Relaxed structures from a DFT study of these cases:
- HfI4 adsorbed on a full inhibitor layer of ethanol (bound by EtOH + OH* → C2H5O* + H2O; 5.9 per nm²) on amorphous HfO2 with 6.7 OH per nm²
- the reaction [C2H5O]* + HfI4 → I* + [C2H5O]HfI3 at a full inhibitor layer of ethanol (bound by EtOH + OH* → C2H5O* + H2O; 5.9 per nm²) on amorphous HfO2 with 6.7 OH per nm²
- the reaction O-H* + HfI4 → O-HfI3* + HI at a full inhibitor layer of ethanol (bound by EtOH + OH* → C2H5O* + H2O; 5.9 per nm²) on amorphous HfO2 with 6.7 OH per nm²
- HfI4 adsorbed on a full inhibitor layer of ethanol (bound by EtOH + OH* → C2H5O* + H2O; 5.9 per nm²), less one molecule per cell, on amorphous HfO2 with 6.7 OH per nm²
- the reaction [C2H5O]* + HfI4 → I* + [C2H5O]HfI3 at a full inhibitor layer of ethanol (bound by EtOH + OH* → C2H5O* + H2O; 5.9 per nm²), less one molecule per cell, on amorphous HfO2 with 6.7 OH per nm²
- the reaction O-H* + HfI4 → O-HfI3* + HI at a full inhibitor layer of ethanol (bound by EtOH + OH* → C2H5O* + H2O; 5.9 per nm²), less one molecule per cell, on amorphous HfO2 with 6.7 OH per nm²

They can include metastable forms and reference structures, such as a clean host or a free molecule. Learned potentials proposed many of the starting structures, and made any amorphous part.

A slab (C14H42Hf28O63), relaxed in r2SCAN+rVV10 with the first 49 atoms held:
147
Lattice="11.0452 0 0 -0.3012 10.8186 0 0 0 30" pbc="T T F"
H 3.936 6.808 6
O 4.147 7.473 6.655
H 0.503 1.544 7.021
H 2.618 3.776 7.005
O 1.034 0.885 7.479
O 1.971 3.436 7.627
H 6.892 8.544 7.691
O 1.544 9.102 7.87
O 9.528 8.735 8.066
Hf 3.057 7.979 8.209
H 4.377 10.627 8.22
O 2.018 6.307 8.3
O 4.565 9.685 8.312
O 6.901 8.257 8.61
Hf -0.088 9.996 8.559
O 10.165 4.413 8.75
Hf 2.333 1.742 8.914
O 4.261 1.958 8.916
Hf 1.026 4.792 8.981
H 6.879 6.044 8.958
O 9.872 0.572 9.287
O 6.962 5.309 9.578
O 7.571 2.533 9.751
Hf 8.725 8.243 9.782
O 1.72 0.124 9.932
Hf 5.617 9.168 10.042
O 1.548 3.061 10.13
Hf 8.717 4.309 10.109
O 3.958 7.954 10.117
Hf 5.618 2.347 10.356
O 9.403 6.454 10.389
O 10.53 9.066 10.431
O 5.564 0.263 10.567
Hf 8.797 1.012 10.78
O 7.66 9.826 10.836
O 0.983 5.385 10.872
O 5.046 4.194 10.951
O 6.887 7.56 10.973
O 9.74 2.813 11.216
Hf 6.206 5.764 11.69
O 1.466 8.172 11.661
Hf 0.733 10.249 11.7
Hf -0.152 6.857 11.828
Hf 0.517 3.438 11.92
O 7.726 4.499 11.956
O 4.279 2.079 12.061
O 6.846 1.814 12.203
Hf 3.387 7.977 12.179
O 5.192 9.052 12.168
O 9.965 0.186 12.264
O 4.169 6.121 12.35
O 0.999 1.493 12.357
Hf 5.17 0.301 12.645
O 10.272 5.036 12.573
O 2.783 10.199 12.562
Hf 4.035 3.96 12.815
O 9.4 8.114 12.818
Hf 7.37 8.658 12.766
O 2.066 4.007 13.158
O 6.767 6.86 13.465
O 6.72 10.445 13.482
Hf 7.459 3.152 13.585
O 5.79 4.316 13.626
O 0.441 9.916 13.73
O 0.412 6.861 13.876
Hf 10.777 1.073 13.992
O -0.061 3.158 14.202
O 3.019 8.118 14.238
O 8.849 1.759 14.312
O 4.483 0.01 14.556
Hf 10.249 5.143 14.55
Hf 10.157 8.613 14.749
O 8.295 4.707 14.842
Hf 2.245 10.093 14.756
O 6.483 1.857 14.938
O 3.842 2.776 14.879
O 7.884 8.718 14.942
H 5.644 5.08 14.957
Hf 7.884 0.157 15.142
O 1.529 1.233 15.096
Hf 1.869 3.347 15.127
O 3.22 5.203 15.142
Hf 1.93 6.791 15.32
Hf 7.52 6.618 15.424
O 9.595 10.519 15.386
O 9.551 6.831 15.569
O 0.758 5.045 15.792
O 0.989 8.621 15.848
Hf 4.837 1.442 15.946
O 5.776 5.51 15.868
O 3.341 0.014 16.713
O 6.579 0.164 16.776
Hf 4.166 4.898 16.982
H 7.776 2.817 17.184
O 2.467 3.561 17.207
O 2.926 6.666 17.176
O 5.088 2.955 17.415
O 7.46 6.921 17.395
H 2.855 8.662 17.604
H 6.49 9.107 17.642
H 1.91 1.139 17.688
C 2.454 0.199 17.818
H 1.409 10.212 17.805
H 7.329 4.388 17.861
H 9.906 5.826 17.928
H 9.046 8.162 17.865
C 6.442 10.161 17.939
H 0.685 2.987 18.075
C 7.398 3.32 18.077
H 1.001 4.72 18.089
C 2.939 7.719 18.142
H 8.588 10.417 18.072
C 1.47 3.742 18.224
C 8.432 7.358 18.305
C 6.044 2.779 18.472
H 0.848 7.617 18.579
H 3.905 7.715 18.643
H 5.559 10.283 18.573
H 6.103 1.713 18.704
O 4.804 5.426 18.745
C 7.697 10.568 18.69
C 9.35 6.243 18.771
H 8.118 3.176 18.888
H 7.96 0.801 18.973
C 3.212 0.205 19.129
C 1.797 7.563 19.117
H 3.93 1.029 19.159
H 8.779 5.444 19.242
H 7.93 7.793 19.182
H 3.455 10.089 19.275
H 5.662 3.29 19.355
H 10.067 6.625 19.502
H 5.796 7.048 19.48
C 2.053 3.617 19.615
H 1.852 6.601 19.632
H 7.819 9.971 19.595
H 2.487 2.633 19.78
H 2.834 4.364 19.775
C 5.213 6.191 19.842
H 1.813 8.357 19.866
H 2.523 0.331 19.968
H 1.265 3.779 20.356
H 6.946 5.004 20.354
H 4.331 6.586 20.366
C 6.047 5.397 20.83
H 5.477 4.562 21.244
H 6.352 6.043 21.657

A slab (C14H42Hf29I4O63), relaxed in r2SCAN+rVV10 with the first 49 atoms held:
152
Lattice="11.0452 0 0 -0.3012 10.8186 0 0 0 32.5" pbc="T T F"
H 3.936 6.808 6
O 4.147 7.473 6.655
H 0.503 1.544 7.021
H 2.618 3.776 7.005
O 1.034 0.885 7.479
O 1.971 3.436 7.627
H 6.892 8.544 7.691
O 1.544 9.102 7.869
O 9.528 8.735 8.066
Hf 3.057 7.979 8.209
H 4.377 10.627 8.22
O 2.018 6.307 8.3
O 4.565 9.685 8.312
O 6.901 8.257 8.61
Hf -0.088 9.996 8.559
O 10.165 4.413 8.75
Hf 2.333 1.742 8.914
O 4.261 1.958 8.916
Hf 1.026 4.792 8.981
H 6.879 6.044 8.958
O 9.872 0.572 9.287
O 6.962 5.309 9.578
O 7.571 2.533 9.751
Hf 8.725 8.243 9.782
O 1.72 0.124 9.932
Hf 5.617 9.168 10.042
O 1.548 3.061 10.13
Hf 8.717 4.309 10.109
O 3.958 7.954 10.117
Hf 5.618 2.347 10.356
O 9.403 6.454 10.389
O 10.53 9.066 10.431
O 5.564 0.263 10.567
Hf 8.797 1.012 10.78
O 7.66 9.826 10.836
O 0.983 5.385 10.872
O 5.046 4.194 10.951
O 6.887 7.56 10.973
O 9.74 2.813 11.216
Hf 6.206 5.764 11.69
O 1.466 8.172 11.661
Hf 0.733 10.249 11.7
Hf -0.152 6.857 11.828
Hf 0.517 3.438 11.92
O 7.726 4.499 11.956
O 4.279 2.079 12.061
O 6.846 1.814 12.203
Hf 3.387 7.977 12.179
O 5.192 9.052 12.168
O 9.966 0.192 12.258
O 1.004 1.499 12.349
O 4.179 6.127 12.354
O 10.261 5.04 12.553
O 2.79 10.201 12.573
Hf 5.183 0.314 12.664
Hf 4.031 3.947 12.805
O 9.389 8.12 12.787
Hf 7.368 8.667 12.773
O 2.067 4.052 13.189
O 6.782 6.84 13.503
O 6.72 10.451 13.48
Hf 7.445 3.152 13.575
O 5.779 4.318 13.608
O 0.438 9.92 13.727
O 0.374 6.873 13.888
Hf 10.765 1.079 13.983
O -0.082 3.164 14.17
O 2.97 8.108 14.238
O 8.832 1.772 14.33
Hf 10.214 5.151 14.52
O 4.486 0.024 14.579
Hf 10.122 8.617 14.731
Hf 2.254 10.085 14.747
O 6.404 1.871 14.846
O 3.817 2.787 14.848
O 8.255 4.724 14.802
O 7.904 8.734 14.914
Hf 7.883 0.179 15.146
O 1.503 1.255 15.082
Hf 1.859 3.321 15.132
H 5.713 4.793 15.072
O 3.279 5.286 15.268
Hf 7.424 6.599 15.431
Hf 1.869 6.809 15.37
O 9.592 10.53 15.357
O 9.454 6.834 15.531
O 0.748 5.047 15.725
O 0.943 8.605 15.848
Hf 4.836 1.476 15.969
O 5.858 5.212 15.982
O 3.28 0.028 16.68
O 6.702 0.441 16.823
H 8.601 3.729 16.917
I 5.322 8.15 16.932
Hf 4.099 4.993 17.043
O 2.422 3.542 17.243
H 0.427 3.045 17.419
O 4.977 3.054 17.438
H 9.787 5.891 17.412
O 2.558 6.483 17.383
H 1.124 10.331 17.403
C 2.261 0.156 17.692
H 9.51 0.381 17.699
H 1.888 1.179 17.668
O 7.771 6.244 17.684
H 7.364 9.735 17.831
H 8.476 1.803 17.896
C 8.764 4.049 17.948
H 1.931 8.363 17.888
C 1.187 3.611 17.986
H 0.848 4.646 18.002
C 7.094 10.778 17.993
C 8.984 5.529 18.053
C 8.649 0.787 18.237
H 4.681 1.204 18.342
H 9.618 3.518 18.366
C 2.247 7.456 18.399
H 7.888 3.769 18.532
C 4.784 2.273 18.623
H 0.203 6.914 18.767
H 6.409 10.782 18.843
H 3.159 7.695 18.945
O 5.062 5.577 19.027
H 3.231 9.847 19.028
H 3.824 2.535 19.075
H 9.253 5.798 19.076
C 2.433 10.584 19.086
H 6.851 2.056 19.152
H 8.91 0.817 19.295
H 3.168 4.818 19.309
C 1.14 6.999 19.314
H 1.396 1.972 19.42
C 1.222 3.044 19.393
Hf 6.736 6.836 19.364
C 5.922 2.388 19.598
H 3.11 0.603 19.673
H 1.61 10.141 19.652
H 1.352 6.043 19.797
H 0.25 3.233 19.856
H 6.055 3.415 19.921
C 3.919 5.37 19.898
I 8.902 8.595 19.908
H 1.966 3.524 20.026
H 3.498 6.347 20.115
H 0.986 7.741 20.1
H 5.727 1.768 20.478
I 5.137 8.524 20.957
H 4.443 3.639 21.152
C 4.105 4.668 21.223
I 7.685 5.205 21.413
H 3.125 4.673 21.709
H 4.786 5.222 21.864

A slab (C12H37Hf28IO62), relaxed in r2SCAN+rVV10 with the first 49 atoms held:
140
Lattice="11.0452 0 0 -0.3012 10.8186 0 0 0 32.5" pbc="T T F"
H 3.936 6.808 6
O 4.147 7.473 6.655
H 0.503 1.544 7.021
H 2.618 3.776 7.005
O 1.034 0.885 7.479
O 1.971 3.436 7.627
H 6.892 8.544 7.691
O 1.544 9.102 7.869
O 9.528 8.735 8.066
Hf 3.057 7.979 8.209
H 4.377 10.627 8.22
O 2.018 6.307 8.3
O 4.565 9.685 8.312
O 6.901 8.257 8.61
Hf -0.088 9.996 8.559
O 10.165 4.413 8.75
Hf 2.333 1.742 8.914
O 4.261 1.958 8.916
Hf 1.026 4.792 8.981
H 6.879 6.044 8.958
O 9.872 0.572 9.287
O 6.962 5.309 9.578
O 7.571 2.533 9.751
Hf 8.725 8.243 9.782
O 1.72 0.124 9.932
Hf 5.617 9.168 10.042
O 1.548 3.061 10.13
Hf 8.717 4.309 10.109
O 3.958 7.954 10.117
Hf 5.618 2.347 10.356
O 9.403 6.454 10.389
O 10.53 9.066 10.431
O 5.564 0.263 10.567
Hf 8.797 1.012 10.78
O 7.66 9.826 10.836
O 0.983 5.385 10.872
O 5.046 4.194 10.951
O 6.887 7.56 10.973
O 9.74 2.813 11.216
Hf 6.206 5.764 11.69
O 1.466 8.172 11.661
Hf 0.733 10.249 11.7
Hf -0.152 6.857 11.828
Hf 0.517 3.438 11.92
O 7.726 4.499 11.956
O 4.279 2.079 12.061
O 6.846 1.814 12.203
Hf 3.387 7.977 12.179
O 5.192 9.052 12.168
O 9.983 0.189 12.251
O 1.015 1.504 12.355
O 4.185 6.128 12.354
O 10.271 5.046 12.58
O 2.798 10.192 12.567
Hf 5.174 0.287 12.652
Hf 4.022 3.96 12.793
O 9.402 8.117 12.789
Hf 7.37 8.713 12.76
O 2.052 4.066 13.149
O 6.764 6.876 13.48
O 6.68 10.445 13.524
Hf 7.437 3.131 13.606
O 5.774 4.295 13.635
O 0.464 9.916 13.722
O 0.374 6.884 13.903
Hf 10.798 1.084 13.985
O -0.069 3.179 14.198
O 3.009 8.111 14.24
O 8.862 1.768 14.305
O 4.486 0.028 14.571
Hf 10.209 5.162 14.557
O 3.795 2.806 14.747
Hf 10.154 8.596 14.73
O 8.247 4.731 14.823
Hf 2.25 10.084 14.765
O 7.93 8.733 14.873
O 6.478 1.819 15.046
H 5.645 5.002 15.043
O 1.539 1.263 15.1
Hf 1.832 3.396 15.115
Hf 7.973 0.16 15.207
O 3.2 5.218 15.202
Hf 1.913 6.809 15.349
O 9.66 10.513 15.331
Hf 7.455 6.656 15.356
O 9.475 6.831 15.6
O 0.723 5.07 15.79
Hf 4.715 1.564 15.873
O 5.78 5.486 15.922
O 0.992 8.638 15.855
O 3.378 0.045 16.704
O 7.595 0.3 17.135
Hf 4.111 4.962 17.072
H 7.718 3.387 17.233
O 2.461 3.555 17.18
O 2.856 6.693 17.227
O 5.047 3.02 17.348
H 10.353 0.439 17.577
H 2.009 1.127 17.811
H 9.534 1.988 17.84
H 0.631 2.877 17.841
H 2.74 8.639 17.808
C 2.569 0.19 17.874
H 1.529 10.2 17.886
I 6.843 7.683 17.97
C 1.384 3.621 18.137
H 0.91 4.603 18.059
C 9.671 0.978 18.235
C 7.267 3.575 18.21
C 8.332 0.266 18.343
H 6.254 1.686 18.334
H 7.053 4.64 18.301
C 2.758 7.659 18.279
C 6.014 2.752 18.38
H 0.619 7.516 18.488
H 8.185 10.043 18.639
H 3.665 7.598 18.879
H 7.988 3.307 18.987
O 4.475 5.255 18.954
C 3.437 0.155 19.116
H 7.731 0.732 19.135
C 1.516 7.435 19.108
H 3.777 10.091 19.115
H 4.079 1.037 19.167
H 10.132 1.057 19.224
H 5.536 2.958 19.339
C 1.836 3.359 19.554
H 1.531 6.448 19.575
H 2.261 2.363 19.669
H 2.585 4.088 19.86
H 1.452 8.186 19.899
H 2.823 0.138 20.02
H 0.975 3.445 20.222
H 5.122 6.726 20.209
C 4.58 5.773 20.251
H 3.576 5.983 20.646
H 6.32 4.638 20.829
C 5.308 4.828 21.188
H 4.781 3.875 21.277
H 5.375 5.274 22.183

A molecule (C2H5HfI3O), relaxed in r2SCAN+rVV10:
12
C2H5HfI3O
C 0.306 -1.424 -1.166
C 1.089 -0.253 -0.618
O 0.28 0.522 0.248
H 0.937 -2.012 -1.835
H -0.562 -1.076 -1.726
H -0.035 -2.07 -0.356
H 1.958 -0.588 -0.046
H 1.439 0.402 -1.419
Hf -0.942 1.355 1.362
I -3.092 1.993 -0.123
I -1.593 -0.406 3.289
I 0.214 3.557 2.39

A slab (C12H38Hf29I4O63), relaxed in r2SCAN+rVV10 with the first 49 atoms held:
146
Lattice="11.0452 0 0 -0.3012 10.8186 0 0 0 30" pbc="T T F"
H 3.936 6.808 6
O 4.147 7.473 6.655
H 0.503 1.544 7.021
H 2.618 3.776 7.005
O 1.034 0.885 7.479
O 1.971 3.436 7.627
H 6.892 8.544 7.691
O 1.544 9.102 7.87
O 9.528 8.735 8.066
Hf 3.057 7.979 8.209
H 4.377 10.627 8.22
O 2.018 6.307 8.3
O 4.565 9.685 8.312
O 6.901 8.257 8.61
Hf -0.088 9.996 8.559
O 10.165 4.413 8.75
Hf 2.333 1.742 8.914
O 4.261 1.958 8.916
Hf 1.026 4.792 8.981
H 6.879 6.044 8.958
O 9.872 0.572 9.287
O 6.962 5.309 9.578
O 7.571 2.533 9.751
Hf 8.725 8.243 9.782
O 1.72 0.124 9.932
Hf 5.617 9.168 10.042
O 1.548 3.061 10.13
Hf 8.717 4.309 10.109
O 3.958 7.954 10.117
Hf 5.618 2.347 10.356
O 9.403 6.454 10.389
O 10.53 9.066 10.431
O 5.564 0.263 10.567
Hf 8.797 1.012 10.78
O 7.66 9.826 10.836
O 0.983 5.385 10.872
O 5.046 4.194 10.951
O 6.887 7.56 10.973
O 9.74 2.813 11.216
Hf 6.206 5.764 11.69
O 1.466 8.172 11.661
Hf 0.733 10.249 11.7
Hf -0.152 6.857 11.828
Hf 0.517 3.438 11.92
O 7.726 4.499 11.956
O 4.279 2.079 12.061
O 6.846 1.814 12.203
Hf 3.387 7.977 12.179
O 5.192 9.052 12.168
O 9.972 0.18 12.258
O 1.001 1.493 12.357
O 4.173 6.12 12.351
Hf 5.152 0.296 12.634
O 10.281 5.04 12.585
O 2.788 10.193 12.55
Hf 4.038 3.961 12.819
O 9.404 8.106 12.804
Hf 7.375 8.682 12.754
O 2.069 4.002 13.155
O 6.75 6.88 13.461
O 6.707 10.461 13.482
Hf 7.473 3.148 13.589
O 5.799 4.308 13.62
O 0.449 9.915 13.731
O 0.399 6.874 13.898
Hf 10.783 1.072 13.992
O -0.062 3.159 14.21
O 3.019 8.121 14.242
O 8.856 1.744 14.291
O 4.47 0.055 14.539
Hf 10.243 5.151 14.566
Hf 10.156 8.606 14.744
O 8.293 4.706 14.83
Hf 2.248 10.094 14.763
O 3.858 2.794 14.888
O 7.907 8.741 14.879
O 6.536 1.88 15.022
H 5.681 5.009 14.959
Hf 7.882 0.151 15.141
O 1.536 1.235 15.106
Hf 1.873 3.349 15.125
O 3.226 5.218 15.133
Hf 1.934 6.795 15.34
Hf 7.477 6.647 15.386
O 9.605 10.518 15.377
O 9.511 6.837 15.602
O 0.763 5.045 15.795
O 5.799 5.461 15.865
O 0.996 8.629 15.858
Hf 4.847 1.451 15.961
O 6.486 0.021 16.716
O 3.079 10.8 16.704
Hf 4.177 4.88 16.978
H 7.832 3.265 17.078
H 5.973 9.983 17.105
O 2.496 3.535 17.194
O 2.905 6.621 17.211
O 7.146 7.311 17.238
O 5.152 2.948 17.433
H 8.588 8.785 17.4
H 2.01 1.082 17.786
H 2.943 8.589 17.75
C 2.57 0.144 17.867
H 7.216 4.686 17.932
H 1.533 10.152 17.896
H 0.678 2.973 17.982
C 7.433 3.622 18.031
C 7.972 8.118 18.029
H 1.036 4.693 18.088
C 1.475 3.697 18.193
C 2.881 7.616 18.239
H 9.516 6.646 18.313
C 6.194 2.846 18.424
H 0.742 7.646 18.429
H 6.441 1.785 18.548
I 9.908 0.63 18.6
O 4.825 5.402 18.73
H 7.35 8.781 18.652
H 8.203 3.5 18.798
C 8.89 7.302 18.923
H 3.77 7.487 18.856
C 3.429 0.143 19.116
H 4.116 0.995 19.119
C 1.619 7.518 19.066
H 3.721 10.048 19.178
H 5.789 3.212 19.373
H 5.76 7.029 19.547
H 9.546 7.956 19.507
C 2.013 3.489 19.589
H 1.553 6.55 19.569
H 8.312 6.687 19.615
H 2.417 2.485 19.718
H 2.806 4.208 19.805
C 5.494 5.994 19.802
H 1.604 8.301 19.83
H 2.808 0.209 20.015
H 6.444 5.464 19.968
H 1.209 3.635 20.315
H 3.72 6.479 20.948
Hf 9.1 0.549 21.122
C 4.67 5.956 21.077
I 6.368 10.283 21.292
H 4.454 4.926 21.369
H 5.218 6.435 21.893
I 9.025 3.049 22.039
I 10.575 9.91 22.479

A slab (C12H38Hf29I4O63), relaxed in r2SCAN+rVV10 with the first 49 atoms held:
146
Lattice="11.0452 0 0 -0.3012 10.8186 0 0 0 30" pbc="T T F"
H 3.936 6.808 6
O 4.147 7.473 6.655
H 0.503 1.544 7.021
H 2.618 3.776 7.005
O 1.034 0.885 7.479
O 1.971 3.436 7.627
H 6.892 8.544 7.691
O 1.544 9.102 7.87
O 9.528 8.735 8.066
Hf 3.057 7.979 8.209
H 4.377 10.627 8.22
O 2.018 6.307 8.3
O 4.565 9.685 8.312
O 6.901 8.257 8.61
Hf -0.088 9.996 8.559
O 10.165 4.413 8.75
Hf 2.333 1.742 8.914
O 4.261 1.958 8.916
Hf 1.026 4.792 8.981
H 6.879 6.044 8.958
O 9.872 0.572 9.287
O 6.962 5.309 9.578
O 7.571 2.533 9.751
Hf 8.725 8.243 9.782
O 1.72 0.124 9.932
Hf 5.617 9.168 10.042
O 1.548 3.061 10.13
Hf 8.717 4.309 10.109
O 3.958 7.954 10.117
Hf 5.618 2.347 10.356
O 9.403 6.454 10.389
O 10.53 9.066 10.431
O 5.564 0.263 10.567
Hf 8.797 1.012 10.78
O 7.66 9.826 10.836
O 0.983 5.385 10.872
O 5.046 4.194 10.951
O 6.887 7.56 10.973
O 9.74 2.813 11.216
Hf 6.206 5.764 11.69
O 1.466 8.172 11.661
Hf 0.733 10.249 11.7
Hf -0.152 6.857 11.828
Hf 0.517 3.438 11.92
O 7.726 4.499 11.956
O 4.279 2.079 12.061
O 6.846 1.814 12.203
Hf 3.387 7.977 12.179
O 5.192 9.052 12.168
O 9.973 0.18 12.257
O 4.173 6.12 12.349
O 1.002 1.494 12.357
Hf 5.154 0.296 12.634
O 10.281 5.04 12.586
O 2.788 10.192 12.551
Hf 4.038 3.961 12.818
O 9.405 8.106 12.804
Hf 7.377 8.68 12.754
O 2.069 4.001 13.156
O 6.751 6.879 13.461
O 6.709 10.46 13.48
Hf 7.473 3.149 13.588
O 5.798 4.308 13.621
O 0.449 9.915 13.732
O 0.399 6.873 13.899
Hf 10.784 1.072 13.992
O -0.061 3.16 14.21
O 3.02 8.12 14.242
O 8.856 1.746 14.287
O 4.471 0.054 14.538
Hf 10.244 5.151 14.567
Hf 10.158 8.605 14.746
O 8.294 4.706 14.831
Hf 2.249 10.094 14.762
O 3.856 2.792 14.889
O 7.906 8.74 14.88
O 6.536 1.881 15.019
H 5.679 5.01 14.961
Hf 7.883 0.152 15.139
O 1.536 1.234 15.107
Hf 1.873 3.35 15.127
O 3.224 5.216 15.136
Hf 1.934 6.795 15.341
Hf 7.478 6.647 15.386
O 9.604 10.518 15.376
O 9.512 6.836 15.603
O 0.763 5.046 15.797
O 5.798 5.463 15.867
O 0.995 8.629 15.859
Hf 4.849 1.451 15.959
O 6.491 0.022 16.715
O 3.085 10.8 16.703
Hf 4.177 4.879 16.979
H 7.822 3.284 17.052
H 5.979 9.982 17.101
O 2.497 3.533 17.199
O 2.91 6.625 17.21
O 7.149 7.309 17.24
O 5.155 2.948 17.43
H 8.586 8.787 17.397
H 2.955 8.594 17.74
H 2.018 1.076 17.793
C 2.583 0.141 17.871
H 7.222 4.696 17.932
H 1.551 10.145 17.905
H 0.652 3.023 17.966
C 7.438 3.63 18.015
C 7.968 8.126 18.028
H 1.071 4.725 18.106
C 1.475 3.713 18.195
C 2.896 7.623 18.234
H 9.512 6.66 18.337
C 6.204 2.851 18.415
H 0.759 7.654 18.446
H 6.454 1.79 18.537
I 9.925 0.634 18.59
H 7.34 8.794 18.64
O 4.82 5.4 18.734
H 8.22 3.497 18.768
H 3.791 7.498 18.842
C 8.882 7.321 18.936
C 3.45 0.144 19.115
H 4.126 1.005 19.119
C 1.644 7.53 19.074
H 3.754 10.055 19.17
H 5.803 3.214 19.367
H 5.785 7.015 19.537
H 9.533 7.982 19.517
C 1.995 3.461 19.591
H 1.585 6.564 19.583
H 8.301 6.713 19.632
H 2.342 2.436 19.712
H 2.824 4.134 19.817
C 5.504 5.987 19.801
H 1.636 8.317 19.834
H 2.835 0.198 20.017
H 6.445 5.442 19.965
H 1.196 3.643 20.316
H 3.746 6.511 20.954
Hf 9.124 0.601 21.117
C 4.687 5.972 21.081
I 6.434 10.25 21.323
H 4.455 4.947 21.381
H 5.248 6.445 21.89
I 8.968 3.12 21.981
I 10.649 10.064 22.507

A slab (C12H38Hf29I4O63), relaxed in r2SCAN+rVV10 with the first 49 atoms held:
146
Lattice="11.0452 0 0 -0.3012 10.8186 0 0 0 30" pbc="T T F"
H 3.936 6.808 6
O 4.147 7.473 6.655
H 0.503 1.544 7.021
H 2.618 3.776 7.005
O 1.034 0.885 7.479
O 1.971 3.436 7.627
H 6.892 8.544 7.691
O 1.544 9.102 7.87
O 9.528 8.735 8.066
Hf 3.057 7.979 8.209
H 4.377 10.627 8.22
O 2.018 6.307 8.3
O 4.565 9.685 8.312
O 6.901 8.257 8.61
Hf -0.088 9.996 8.559
O 10.165 4.413 8.75
Hf 2.333 1.742 8.914
O 4.261 1.958 8.916
Hf 1.026 4.792 8.981
H 6.879 6.044 8.958
O 9.872 0.572 9.287
O 6.962 5.309 9.578
O 7.571 2.533 9.751
Hf 8.725 8.243 9.782
O 1.72 0.124 9.932
Hf 5.617 9.168 10.042
O 1.548 3.061 10.13
Hf 8.717 4.309 10.109
O 3.958 7.954 10.117
Hf 5.618 2.347 10.356
O 9.403 6.454 10.389
O 10.53 9.066 10.431
O 5.564 0.263 10.567
Hf 8.797 1.012 10.78
O 7.66 9.826 10.836
O 0.983 5.385 10.872
O 5.046 4.194 10.951
O 6.887 7.56 10.973
O 9.74 2.813 11.216
Hf 6.206 5.764 11.69
O 1.466 8.172 11.661
Hf 0.733 10.249 11.7
Hf -0.152 6.857 11.828
Hf 0.517 3.438 11.92
O 7.726 4.499 11.956
O 4.279 2.079 12.061
O 6.846 1.814 12.203
Hf 3.387 7.977 12.179
O 5.192 9.052 12.168
O 9.973 0.18 12.257
O 1.002 1.494 12.358
O 4.175 6.121 12.352
Hf 5.155 0.296 12.635
O 10.281 5.04 12.586
O 2.787 10.192 12.552
Hf 4.037 3.96 12.815
O 9.404 8.106 12.804
Hf 7.376 8.68 12.754
O 2.069 4.003 13.157
O 6.75 6.879 13.461
O 6.711 10.46 13.48
Hf 7.472 3.149 13.588
O 5.797 4.307 13.62
O 0.447 9.914 13.731
O 0.399 6.873 13.9
Hf 10.783 1.072 13.993
O -0.061 3.16 14.211
O 3.018 8.119 14.242
O 8.856 1.747 14.291
O 4.471 0.052 14.539
Hf 10.243 5.151 14.567
Hf 10.155 8.605 14.745
O 8.293 4.707 14.83
Hf 2.248 10.093 14.761
O 3.854 2.791 14.886
O 7.908 8.74 14.88
O 6.533 1.879 15.017
H 5.674 5.013 14.958
Hf 7.883 0.152 15.141
O 1.536 1.234 15.106
Hf 1.873 3.35 15.126
O 3.223 5.218 15.139
Hf 1.931 6.796 15.344
Hf 7.478 6.647 15.385
O 9.604 10.518 15.377
O 9.512 6.837 15.603
O 0.761 5.045 15.798
O 5.795 5.465 15.863
O 0.994 8.629 15.86
Hf 4.846 1.451 15.958
O 6.491 0.023 16.717
O 3.082 10.801 16.703
H 7.815 3.276 17.012
Hf 4.177 4.881 16.979
H 5.98 9.984 17.105
O 2.499 3.534 17.197
O 2.904 6.623 17.217
O 7.147 7.305 17.239
O 5.156 2.95 17.428
H 8.568 8.796 17.413
H 2.965 8.592 17.748
H 2.011 1.078 17.787
C 2.577 0.144 17.869
H 7.23 4.696 17.89
H 1.547 10.145 17.902
H 0.674 2.986 17.982
C 7.447 3.63 17.978
C 7.967 8.111 18.037
H 1.048 4.703 18.094
C 1.478 3.702 18.196
C 2.895 7.621 18.241
H 9.551 6.676 18.283
C 6.216 2.858 18.401
H 6.465 1.796 18.529
H 0.758 7.685 18.451
I 9.923 0.618 18.607
H 8.239 3.503 18.721
O 4.831 5.403 18.73
H 7.338 8.754 18.676
C 8.902 7.292 18.911
H 3.787 7.486 18.854
C 3.44 0.151 19.115
H 4.119 1.01 19.115
C 1.639 7.54 19.079
H 3.742 10.061 19.175
H 5.828 3.23 19.355
H 9.532 7.943 19.524
C 2.013 3.486 19.592
H 1.564 6.57 19.578
H 8.334 6.636 19.573
H 5.782 7.017 19.553
H 2.404 2.477 19.721
H 2.813 4.196 19.81
C 5.521 5.979 19.799
H 1.645 8.32 19.847
H 6.473 5.445 19.939
H 2.822 0.211 20.015
H 1.209 3.641 20.318
H 3.771 6.45 20.984
Hf 9.088 0.653 21.127
C 4.722 5.922 21.089
I 6.409 10.28 21.336
H 4.51 4.887 21.367
I 8.871 3.193 21.919
H 5.286 6.387 21.901
I 10.617 10.177 22.569
